Relaxed point defects in MnP4O11 (P-1)

Each is one defect in a periodic cell, named by the atoms that it adds and removes. Nearby atoms may have rearranged, and its site needn't be the most stable one. Unless it was free, the lattice is the bulk crystal's, which may come from another functional.

One Mn vacancy (Mn7O88P32, net moment 3 μB), relaxed in r2SCAN+U:
127
Lattice="-3.5036 5.8309 9.6235 2.3561 2.3127 19.2305 2.2339 20.9994 19.2499" pbc="T T T"
O 0.379 3.274 5.063
O -1.209 5.282 8.735
Mn -1.217 3.685 9.854
O 1.044 3.826 9.959
O -1.316 7.88 10.012
P 0.237 7.884 10.372
O 0.434 6.553 11.149
O -1.307 4.768 11.423
O 0.393 9.032 11.404
P -0.296 10.389 11.957
P -0.501 5.755 12.231
O 0.758 11.103 12.7
O 0.657 4.829 12.902
O -1.323 9.691 12.985
O -1.083 6.669 13.194
P -2.767 9.886 13.53
O 1.378 6.037 15.001
O 1.613 15.507 15.037
P 1.406 7.539 15.537
O 0.032 10.837 15.47
O -1.838 12.466 15.896
O -0.002 7.701 16.176
O -1.958 6.02 16.391
P -0.661 11.569 16.547
P -0.98 6.794 17.115
O -1.581 10.493 17.366
O 0.056 12.459 17.468
O -1.693 8.038 17.884
O -0.229 15.744 18.06
O -0.06 6.165 18.154
P -1.483 9.442 18.508
O 2.138 13.868 18.832
O 2.178 4.611 18.894
O 0.045 9.516 18.932
O -2.351 13.812 18.857
Mn -0.054 13.853 19.042
P 1.071 9.2 20.103
P 0.974 18.595 20.067
O -0.082 12.125 20.293
O 0.748 7.719 20.441
O 0.475 17.203 20.514
O 0.028 5.429 20.839
O -0.05 14.846 20.964
O 0.554 19.53 21.235
O 0.608 9.993 21.369
P 0.558 21.161 21.389
P 0.514 11.632 21.548
P 0.674 6.568 21.564
P 0.562 16.014 21.614
O 2.181 15.821 21.663
O 1.841 21.759 21.673
O 2.225 6.247 21.801
O 1.767 12.168 22.105
O -0.465 21.241 22.645
O -0.584 11.691 22.731
O 0.093 7.103 22.805
O 0.164 16.51 22.947
P -1.65 10.864 23.501
P -1.479 20.38 23.462
O 2.718 14.556 23.848
O -1.074 19.066 23.947
O 2.155 19.309 23.854
Mn 2.672 12.335 24.043
O -1.212 9.591 24.074
Mn -1.592 16.783 24.096
O -1.753 14.397 24.183
O 2.233 10.178 24.255
P 2.688 18.173 24.558
P 2.717 8.864 24.661
O 0.887 12.603 25.198
O 0.897 22.143 25.357
O 1.741 8.013 25.542
O 1.75 17.344 25.497
O -0.658 16.939 25.985
O -0.613 7.437 26.078
O -1.168 13.297 26.434
P 0.449 13.128 26.506
O -1.214 22.856 26.533
P 0.591 8.055 26.648
P 0.577 17.469 26.589
P 0.408 22.57 26.651
O 0.437 9.653 26.836
O 0.476 19.111 26.756
O 1.049 14.303 27.156
O 1.001 23.711 27.439
O 0.533 11.958 27.632
O 0.4 21.383 27.762
O 1.097 16.992 27.885
P 0.008 19.905 28.017
P 0.055 10.558 28.066
Mn 1.128 15.263 29.106
O 3.418 15.459 29.225
O 0.997 19.527 29.213
O -1.143 24.51 29.243
O -1.071 15.27 29.269
P 2.516 19.657 29.614
O 1.297 13.376 30.111
O 2.706 21.124 30.143
O 1.126 23.061 30.183
O 1.12 16.652 30.702
O 2.629 18.737 30.853
P 1.978 22.212 31.071
P 1.823 17.538 31.637
O 0.993 21.223 31.883
O 2.972 22.809 31.969
O 3.107 16.735 32.171
P -0.412 21.456 32.553
O 1.126 18.173 32.772
O -0.486 13.804 33.022
O -0.234 22.867 33.205
P 3.856 19.319 34.779
O 2.353 22.64 34.904
O 0.449 24.287 35.086
O 2.368 19.455 35.214
O 0.305 17.998 35.465
P 1.585 23.477 35.846
P 1.339 18.713 36.226
O 2.326 24.458 36.696
O 0.618 20.054 36.779
O 0.685 22.531 36.799
P 0.835 21.274 37.714
O 2.385 21.248 38.064
O -0.002 25.247 38.183
Mn 2.229 25.496 38.347
O 2.126 23.886 39.374
O 0.696 26.172 43.413
Mn 0.665 28.393 43.373

One O vacancy (Mn8O87P32), relaxed in r2SCAN+U:
127
Lattice="-3.5036 5.8309 9.6235 2.3561 2.3127 19.2305 2.2339 20.9994 19.2499" pbc="T T T"
O -1.204 5.337 8.652
O 1.078 3.799 9.939
O -1.335 7.909 9.953
P 0.193 7.826 10.376
O 0.259 6.545 11.265
O 0.416 9 11.366
O -1.459 4.696 11.542
P -0.303 10.339 11.93
P -0.651 5.676 12.285
O 0.729 11.049 12.71
O -1.348 9.615 12.918
O 0.528 4.832 12.993
O -1.284 6.567 13.29
P -2.821 9.836 13.493
O 1.47 6.06 14.941
O 1.384 15.406 14.933
P 1.494 7.569 15.433
O -0.025 10.825 15.558
O -1.79 12.628 15.829
O 0.042 7.801 15.928
O -2.057 6.421 16.114
P -0.624 11.767 16.53
P -1.032 7.11 16.922
O 0.202 12.738 17.267
O -1.712 8.47 17.448
O -1.548 10.926 17.584
O -0.316 6.429 18.017
O -0.342 15.776 18.06
P -1.47 9.642 18.454
O 2.188 4.738 18.805
O 2.155 14.177 18.758
O 0.059 9.526 18.856
O -2.345 13.641 18.901
Mn -0.046 13.908 19.008
P 1.02 9.121 20.057
O -0.018 12.104 20.119
P 0.972 18.462 20.061
O 0.462 7.748 20.493
O 0.453 17.069 20.489
O 0.019 5.398 20.975
O -0.069 14.742 21.01
O 0.689 10.039 21.284
O 0.613 19.36 21.294
P 0.503 11.653 21.425
P 0.429 20.976 21.438
P 0.638 6.578 21.61
P 0.55 15.925 21.628
O 2.238 6.432 21.671
O 2.173 15.718 21.679
O 1.679 12.265 22.064
O 1.615 21.564 22.091
O -0.709 11.691 22.503
O -0.777 21.021 22.513
O 0.21 7.094 22.933
O 0.158 16.481 22.94
P -1.652 10.868 23.417
P -1.742 20.205 23.417
O -1.165 9.601 23.95
Mn 2.595 21.463 23.946
Mn 2.645 12.375 23.963
O 2.668 14.643 23.973
O -1.256 18.944 23.964
O 2.26 10.207 24.122
O -1.613 14.4 24.067
Mn -1.638 16.694 24.096
O 2.145 19.383 24.103
P 2.768 8.918 24.585
P 2.681 18.132 24.642
O 0.881 22.067 25.025
O 0.864 12.622 25.116
O 1.81 8.072 25.486
O 1.748 17.308 25.558
O -0.57 7.506 25.96
O -0.659 16.809 25.982
O -1.162 22.662 26.336
P 0.469 13.16 26.435
O -1.159 13.339 26.377
P 0.463 22.523 26.373
P 0.623 8.108 26.581
P 0.523 17.398 26.629
O 0.436 9.725 26.743
O 0.368 19.022 26.73
O 1.047 23.702 27.03
O 1.076 14.349 27.056
O 0.631 21.325 27.444
O 0.594 12.013 27.566
O 1.031 16.972 27.946
P 0.035 19.976 27.929
P 0.069 10.614 27.977
Mn 1.027 24.541 29.032
Mn 1.069 15.163 29.072
O 0.976 19.592 29.148
O -1.108 14.974 29.203
O 3.378 15.466 29.19
O -1.155 24.343 29.212
P 2.505 19.471 29.563
O 1.291 22.669 30.005
O 1.339 13.322 30.052
O 2.554 18.215 30.477
O 2.763 20.677 30.517
O 0.808 16.394 30.775
P 2.043 22 31.087
P 1.63 17.362 31.516
O 3.036 22.709 31.91
O 0.987 21.241 32.064
O 2.81 16.493 32.205
O 1.045 18.278 32.519
P -0.448 21.466 32.598
O -0.356 13.792 33.034
O -0.414 22.97 33.114
P 3.788 19.226 34.659
O 2.292 22.474 34.783
O 0.489 24.229 35.056
O 2.365 19.472 35.216
O 0.287 18.038 35.374
P 1.685 23.393 35.769
P 1.285 18.747 36.188
O 2.483 24.394 36.493
O 0.575 20.093 36.72
O 0.765 22.55 36.814
P 0.825 21.275 37.704
O 2.359 21.161 38.097
O -0.042 25.256 38.082
Mn 2.249 25.567 38.246
O 2.282 23.749 39.361
O 0.663 26.057 43.288
Mn 0.684 28.361 43.323
